Relaxed point defects in CdSi2ZnAs4 (I-42m)

Each is one defect in a periodic cell, named by the atoms that it adds and removes. Nearby atoms may have rearranged, and its site needn't be the most stable one. Unless it was free, the lattice is the bulk crystal's, which may come from another functional.

Cd in place of one As atom (As23Cd7Si12Zn6, charge +1), loosely relaxed in r2SCAN:
48
Lattice="2.7813 -8.344 -5.8671 -2.7813 8.344 -5.8671 11.1254 0 0" pbc="T T T"
Cd 11.101 0.02 -11.702
As 1.522 -1.457 -10.217
As 7.051 -1.493 -10.184
As 4.108 1.397 -10.183
As 9.606 1.544 -10.226
Si 11.175 -2.789 -8.872
Si 8.324 0.053 -8.856
Si 5.661 -2.889 -8.828
Si 2.994 -0.203 -8.764
Si 5.538 2.755 -8.839
Si -0.212 2.968 -8.78
Cd 1.027 1.018 -7.74
As 9.944 -1.179 -7.519
As 4.147 4.156 -7.465
As 6.964 -4.292 -7.423
As 12.426 -4.241 -7.443
As 4.394 -1.506 -7.441
As 6.866 1.319 -7.449
As 9.659 4.373 -7.404
Zn 11.022 -5.526 -5.921
Cd 2.792 -2.803 -5.92
Cd 8.421 -2.701 -5.945
Zn 5.58 -0.052 -5.899
Cd 2.705 2.708 -5.893
Cd 8.302 2.791 -5.906
Zn 5.507 5.505 -5.915
Zn 0.025 5.571 -5.924
Cd 2.821 8.324 -5.87
Zn 5.566 -5.575 -5.842
Zn 10.938 -0.195 -5.508
As 4.208 1.247 -4.369
As 4.188 -4.251 -4.317
As 9.759 -4.21 -4.305
As 1.378 -1.41 -4.255
As 6.901 -1.337 -4.335
As 9.734 1.405 -4.27
As 1.296 4.222 -4.328
As 6.863 4.241 -4.335
Si 5.537 -2.797 -2.986
Si 5.549 2.746 -2.989
Si 11.021 -2.731 -2.906
Si 2.779 -0.002 -2.91
Si 8.29 0.011 -2.928
Si 0.016 2.786 -2.906
As 4.138 -1.455 -1.58
As 6.97 1.459 -1.606
As 9.592 -1.41 -1.544
As 1.457 1.451 -1.537

Cd in place of one As atom (As23Cd7Si12Zn6, charge -1), relaxed in r2SCAN:
48
Lattice="2.7813 -8.344 -5.8671 -2.7813 8.344 -5.8671 11.1254 0 0" pbc="T T T"
As 1.521 -1.569 -10.341
As 4.135 1.415 -10.251
As 9.545 1.511 -10.347
As 7.065 -1.504 -10.172
Si -0.156 2.861 -8.959
Si 11.152 -2.742 -8.893
Si 2.877 -0.154 -8.926
Si 8.361 0.051 -8.865
Si 5.632 -2.828 -8.788
Si 5.49 2.739 -8.804
Cd 1.027 1.03 -7.769
As 4.313 -1.378 -7.497
As 10.062 -1.046 -7.493
As -1.396 4.228 -7.488
As 6.994 -4.215 -7.401
As 12.373 -4.168 -7.403
As 6.87 1.301 -7.447
As 4 4.006 -7.36
Cd 8.521 -2.601 -5.976
Zn 0.042 5.415 -5.961
Zn 5.597 -5.539 -5.876
Zn 10.968 -5.491 -5.926
Cd 2.763 -2.691 -5.94
Zn 5.555 -0.045 -5.871
Cd 8.344 2.755 -5.902
Zn 5.434 5.421 -5.937
Cd 2.843 8.294 -5.857
Cd 8.322 8.321 -5.858
Cd 2.363 2.358 -5.79
Zn 0.355 0.357 -5.411
As 4.189 -4.193 -4.414
As 6.878 4.233 -4.351
As 9.715 -4.201 -4.273
As 6.901 -1.365 -4.317
As 4.226 1.289 -4.308
As 1.343 4.213 -4.262
As 1.351 -1.399 -4.185
As 9.725 1.379 -4.196
Si 5.537 -2.854 -2.966
Si 5.559 2.769 -2.972
Si 11.037 -2.777 -2.87
Si 2.817 -0.036 -2.869
Si 8.279 -0.005 -2.898
Si -0.038 2.834 -2.86
As 6.953 1.459 -1.583
As 4.161 -1.512 -1.533
As 9.561 -1.474 -1.516
As 1.455 1.461 -1.53

Cd in place of one As atom (As23Cd7Si12Zn6, charge +2, atomic moments summing to 0.6 μB), relaxed in r2SCAN:
48
Lattice="2.7813 -8.344 -5.8671 -2.7813 8.344 -5.8671 11.1254 0 0" pbc="T T T"
Cd 11.102 0.01 -11.698
As 1.534 -1.462 -10.213
As 7.055 -1.482 -10.181
As 4.108 1.404 -10.186
As 9.606 1.553 -10.225
Si 11.18 -2.787 -8.865
Si 5.649 -2.878 -8.841
Si 2.994 -0.191 -8.791
Si 8.328 0.062 -8.848
Si 5.538 2.754 -8.833
Si -0.2 2.97 -8.811
Cd 1.011 1.007 -7.733
As 9.95 -1.169 -7.52
As 4.133 4.141 -7.459
As 6.95 -4.273 -7.417
As 12.431 -4.232 -7.437
As 4.383 -1.48 -7.436
As 6.867 1.322 -7.441
As 9.671 4.345 -7.403
Cd 8.434 -2.702 -5.955
Zn 5.57 -5.574 -5.865
Zn 11.029 -5.516 -5.95
Cd 2.787 -2.792 -5.923
Zn 5.6 -0.054 -5.9
Cd 2.689 2.671 -5.892
Cd 8.284 2.803 -5.895
Zn 5.49 5.499 -5.939
Zn 0.023 5.553 -5.941
Cd 2.819 8.317 -5.867
Zn 10.934 -0.185 -5.506
As 4.224 1.248 -4.354
As 4.194 -4.25 -4.323
As 9.769 -4.223 -4.308
As 6.913 -1.351 -4.326
As 9.718 1.403 -4.258
As 1.289 4.211 -4.332
As 6.851 4.265 -4.325
As 1.385 -1.4 -4.249
Si 5.534 -2.797 -2.978
Si 5.548 2.761 -2.983
Si 11.033 -2.736 -2.916
Si 2.789 -0.005 -2.901
Si 8.293 0.005 -2.919
Si 0.004 2.782 -2.901
As 4.139 -1.459 -1.566
As 6.964 1.456 -1.593
As 9.601 -1.428 -1.536
As 1.454 1.447 -1.542

Cd in place of one Si atom (As24Cd7Si11Zn6, charge -2), relaxed in r2SCAN:
48
Lattice="2.7813 -8.344 -5.8671 -2.7813 8.344 -5.8671 11.1254 0 0" pbc="T T T"
Cd 11.111 -0.022 -11.708
As 9.49 1.322 -10.271
As 6.961 -1.527 -10.186
As 4.109 1.443 -10.157
As 1.483 -1.418 -10.126
Si 8.286 -0.05 -8.869
Si 5.554 -2.848 -8.809
Si 11.132 -2.773 -8.79
Cd -0.001 2.783 -8.818
Si 5.564 2.783 -8.806
Si 2.837 -0.025 -8.719
As 6.928 -4.261 -7.458
As 12.448 -4.242 -7.398
As 4.288 -1.383 -7.438
As 9.788 -1.307 -7.441
As 6.877 1.303 -7.444
As 4.248 4.258 -7.443
As 1.457 1.175 -7.329
As -1.455 4.392 -7.327
Zn 11.066 -5.58 -5.873
Zn 5.63 -5.538 -5.875
Cd 8.35 -2.776 -5.869
Zn 5.548 -0.004 -5.877
Cd 2.783 2.788 -5.891
Cd 8.343 2.777 -5.891
Zn 5.571 5.564 -5.875
Cd 2.797 -2.758 -5.839
Zn 0.05 -0.047 -5.844
Zn -0.043 5.617 -5.849
As 4.418 -4.103 -4.404
As 9.801 -4.22 -4.289
As 1.302 -1.36 -4.256
As 6.944 -1.249 -4.318
As 4.223 1.331 -4.321
As 9.826 1.342 -4.322
As 1.3 4.224 -4.324
As 6.905 4.235 -4.32
Si 5.625 -2.731 -3.003
Si 5.564 2.783 -2.97
Si 11.071 -2.752 -2.85
Si 2.775 -0.001 -2.923
Si 8.353 0.07 -2.94
Si 0.002 2.782 -2.919
As 4.122 -1.468 -1.581
As 9.615 -1.399 -1.568
As 6.982 1.485 -1.589
As 1.461 1.464 -1.526
Cd 5.557 -0.001 -0.005

Zn in place of one As atom (As23Cd6Si12Zn7, charge -1), relaxed in r2SCAN:
48
Lattice="2.7813 -8.344 -5.8671 -2.7813 8.344 -5.8671 11.1254 0 0" pbc="T T T"
Cd 5.597 -0.035 -11.705
As 1.519 -1.553 -10.331
As 9.559 1.51 -10.335
As 7.055 -1.494 -10.164
As 4.088 1.405 -10.215
Si 11.16 -2.736 -8.895
Si 2.761 -0.1 -8.855
Si 8.361 0.061 -8.868
Si -0.105 2.759 -8.888
Si 5.597 -2.809 -8.786
Si 5.481 2.734 -8.805
Zn 0.987 1 -7.769
As 4.26 -1.359 -7.483
As 10.103 -0.999 -7.516
As -1.366 4.207 -7.477
As 6.989 -4.181 -7.392
As 12.377 -4.171 -7.409
As 6.867 1.304 -7.444
As 4.006 4.014 -7.357
Cd 8.552 -2.564 -5.984
Zn 5.605 -5.533 -5.877
Zn 10.977 -5.499 -5.927
Cd 2.774 -2.733 -5.903
Zn 5.535 -0.035 -5.864
Cd 2.327 2.324 -5.916
Cd 8.342 2.759 -5.891
Zn 0.055 5.429 -5.945
Zn 5.435 5.426 -5.92
Cd 8.314 8.314 -5.866
Zn 0.375 0.378 -5.498
As 4.187 -4.241 -4.371
As 9.712 -4.205 -4.279
As 6.893 -1.364 -4.323
As 4.192 1.312 -4.326
As 1.361 4.184 -4.286
As 6.875 4.235 -4.337
As 1.341 -1.381 -4.209
As 9.742 1.365 -4.214
Si 5.533 -2.857 -2.964
Si 5.537 2.777 -2.969
Si 11.062 -2.795 -2.881
Si 2.806 -0.029 -2.88
Si 8.285 -0.013 -2.907
Si -0.036 2.831 -2.874
As 6.946 1.454 -1.583
As 4.157 -1.499 -1.542
As 9.568 -1.495 -1.523
As 1.451 1.465 -1.53

Zn in place of one Si atom (As24Cd6Si11Zn7, charge -2), relaxed in r2SCAN:
48
Lattice="2.7813 -8.344 -5.8671 -2.7813 8.344 -5.8671 11.1254 0 0" pbc="T T T"
Cd 11.089 0.006 -11.695
As 6.991 -1.494 -10.181
As 1.474 -1.434 -10.151
As 4.11 1.446 -10.165
As 9.592 1.418 -10.182
Si 8.325 -0.011 -8.856
Si 5.555 -2.816 -8.811
Si 11.134 -2.772 -8.79
Zn 0.005 2.782 -8.816
Si 5.566 2.782 -8.804
Si 2.799 -0.003 -8.738
As 6.907 -4.253 -7.446
As 12.449 -4.24 -7.398
As 4.261 -1.361 -7.434
As 9.794 -1.31 -7.433
As 1.37 1.266 -7.421
As 6.885 1.313 -7.432
As 4.243 4.249 -7.434
As -1.366 4.298 -7.425
Zn 11.101 -5.599 -5.851
Cd 8.347 -2.776 -5.87
Zn 0.059 -0.006 -5.874
Zn 5.55 -0.002 -5.875
Cd 2.763 2.76 -5.903
Cd 8.366 2.806 -5.905
Zn -0.064 5.572 -5.874
Zn 5.57 5.563 -5.873
Zn 5.589 -5.521 -5.85
Cd 2.818 -2.784 -5.826
As 4.318 -4.192 -4.316
As 9.801 -4.223 -4.298
As 1.309 -1.341 -4.284
As 6.916 -1.282 -4.313
As 4.225 1.333 -4.317
As 9.817 1.338 -4.324
As 1.309 4.228 -4.326
As 6.906 4.234 -4.317
Si 5.586 -2.767 -2.987
Si 5.564 2.785 -2.956
Si 11.11 -2.773 -2.87
Si 2.775 -0.004 -2.923
Si 8.353 0.038 -2.942
Si 0.002 2.783 -2.921
As 4.112 -1.469 -1.566
As 9.644 -1.42 -1.565
As 7 1.476 -1.58
As 1.46 1.461 -1.529
Cd 5.56 -0.001 -0.007

Si in place of one Zn atom (As24Cd6Si13Zn5, charge +2), relaxed in r2SCAN:
48
Lattice="2.7813 -8.344 -5.8671 -2.7813 8.344 -5.8671 11.1254 0 0" pbc="T T T"
Cd 5.561 -0.004 -11.719
As 1.443 -1.449 -10.166
As 7.053 -1.445 -10.152
As 4.069 1.436 -10.152
As 9.677 1.441 -10.165
Si 5.592 -2.778 -8.792
Si 11.185 -2.804 -8.789
Si 2.789 -0.058 -8.779
Si 8.333 0.05 -8.778
Si -0.061 2.796 -8.791
Si 5.532 2.77 -8.794
As 12.464 -4.319 -7.455
As -1.339 4.31 -7.456
As 6.898 -4.251 -7.424
As 4.258 -1.343 -7.409
As 6.864 1.336 -7.408
As 4.228 4.242 -7.423
As 9.793 -1.351 -7.348
As 1.33 1.342 -7.348
Zn 5.565 -5.567 -5.863
Zn 11.131 -5.603 -5.87
Cd 2.811 -2.863 -5.928
Zn 5.557 -0.001 -5.868
Si 11.124 -0.005 -5.876
Cd 8.312 2.855 -5.928
Zn -0.009 5.596 -5.87
Zn 5.559 5.565 -5.864
Cd 8.303 -2.828 -5.807
Cd 2.817 2.823 -5.808
As 1.33 -1.337 -4.405
As 9.794 1.328 -4.404
As 4.225 -4.269 -4.28
As 9.79 -4.292 -4.324
As 6.847 -1.343 -4.318
As 4.272 1.339 -4.315
As 1.333 4.286 -4.323
As 6.899 4.265 -4.282
Si 11.054 -2.791 -2.969
Si 8.317 -0.059 -2.955
Si 2.804 0.05 -2.953
Si 0.071 2.783 -2.969
Si 5.539 -2.787 -2.92
Si 5.588 2.78 -2.921
As 9.663 -1.456 -1.579
As 4.083 -1.438 -1.576
As 7.04 1.429 -1.576
As 1.462 1.451 -1.577
Cd 11.124 -0.002 -0.018

Si in place of one Cd atom (As64Cd15Si33Zn16, charge +2), relaxed in r2SCAN:
128
Lattice="11.1254 11.1254 0 -11.1254 11.1254 0 0 11.1254 11.7343" pbc="T T T"
Zn 2.784 8.357 0.001
Zn -8.339 13.92 0.047
Zn -2.782 13.911 0.001
Zn -2.796 19.463 0.053
As 9.736 12.507 1.398
As 1.389 20.848 1.393
As 1.468 4.15 1.536
As 1.451 9.668 1.549
As 6.967 9.65 1.543
As -6.985 12.599 1.543
As -4.115 15.228 1.55
As 7.035 15.211 1.538
As -1.487 18.097 1.549
As 4.078 18.163 1.545
As -1.467 7.034 1.56
As 4.097 7.017 1.557
As -4.101 9.664 1.551
As -1.467 12.58 1.556
As 4.084 12.586 1.559
As 1.451 15.217 1.551
Si -2.772 5.554 2.918
Si -5.566 8.344 2.918
Si 0.004 8.343 2.932
Si -2.771 11.115 2.932
Si 2.775 11.113 2.932
Si -8.332 11.176 2.887
Si -11.063 13.91 2.883
Si -5.544 13.905 2.945
Si -0.003 13.886 2.93
Si 5.561 13.892 2.914
Si -8.332 16.696 2.946
Si -2.795 16.653 2.949
Si 2.774 16.678 2.916
Si -5.586 19.445 2.947
Si -0.066 19.445 2.891
Si -2.797 22.182 2.891
As 1.325 6.893 4.314
As -1.311 9.802 4.31
As 4.239 9.807 4.307
As -4.22 12.44 4.316
As 1.332 12.447 4.315
As 6.922 12.448 4.273
As 9.82 15.335 4.263
As -6.876 15.363 4.302
As -1.308 15.352 4.308
As 4.252 15.372 4.292
As -4.236 18.006 4.311
As 1.322 18.041 4.272
As 6.89 18.009 4.302
As -1.317 20.93 4.273
As 4.218 20.941 4.266
As 1.326 23.57 4.277
Zn 0.009 5.568 5.859
Cd -2.782 8.358 5.859
Cd 2.783 8.355 5.864
Zn -5.56 11.138 5.862
Zn 0.002 11.134 5.865
Zn 5.561 11.128 5.862
Cd -8.344 13.916 5.85
Cd -2.779 13.918 5.867
Cd 2.78 13.931 5.854
Cd 8.345 13.929 5.865
Zn -5.562 16.69 5.861
Zn -0.008 16.697 5.862
Zn 5.563 16.699 5.861
Cd -2.784 19.483 5.853
Cd 2.784 19.487 5.86
Zn -0.002 22.26 5.857
As 1.316 9.801 7.446
As -1.324 12.447 7.442
As 4.199 12.447 7.449
As -4.245 15.364 7.417
As 6.873 15.371 7.429
As -6.891 18.004 7.408
As -1.324 18.022 7.406
As 4.238 18.012 7.418
As 9.803 18.037 7.448
As -4.242 20.931 7.415
As 1.313 20.93 7.412
As -1.333 23.57 7.406
As 4.223 23.566 7.404
As 1.308 26.474 7.412
As 1.308 15.338 7.457
As 6.914 20.94 7.456
Si -2.79 11.18 8.835
Si -5.578 13.906 8.776
Si -0.059 13.912 8.835
Si -8.33 16.65 8.773
Si -2.792 16.699 8.775
Si 2.775 16.681 8.804
Si -11.06 19.441 8.828
Si -5.541 19.441 8.774
Si -0.001 19.47 8.79
Si 5.568 19.471 8.804
Si -8.33 22.178 8.83
Si -2.776 22.236 8.792
Si 2.774 22.243 8.79
Si -5.562 25.016 8.807
Si 0.002 25.01 8.791
Si -2.775 27.803 8.807
As 4.091 15.209 10.184
As -1.46 15.281 10.181
As -4.097 18.142 10.163
As 1.471 18.163 10.16
As 7.049 18.165 10.175
As -6.97 20.77 10.176
As -1.45 20.792 10.173
As 4.104 20.793 10.17
As -4.087 23.708 10.163
As 1.466 23.706 10.165
As 6.991 23.73 10.177
As -1.453 26.339 10.169
As 4.116 26.353 10.17
As 1.48 29.214 10.17
As 1.393 12.507 10.319
As 9.735 20.847 10.323
Si 0.001 11.115 11.723
Zn -2.781 13.929 11.671
Cd -5.561 16.702 11.732
Cd 0.006 16.746 11.727
Cd 5.562 16.702 11.722
Zn -8.334 19.454 11.663
Zn -2.781 19.478 11.721
Cd -5.532 22.26 11.726
Cd 0 22.265 11.727
Cd 5.533 22.27 11.727
Zn 2.78 25.04 11.719
Cd -0.006 27.791 11.729
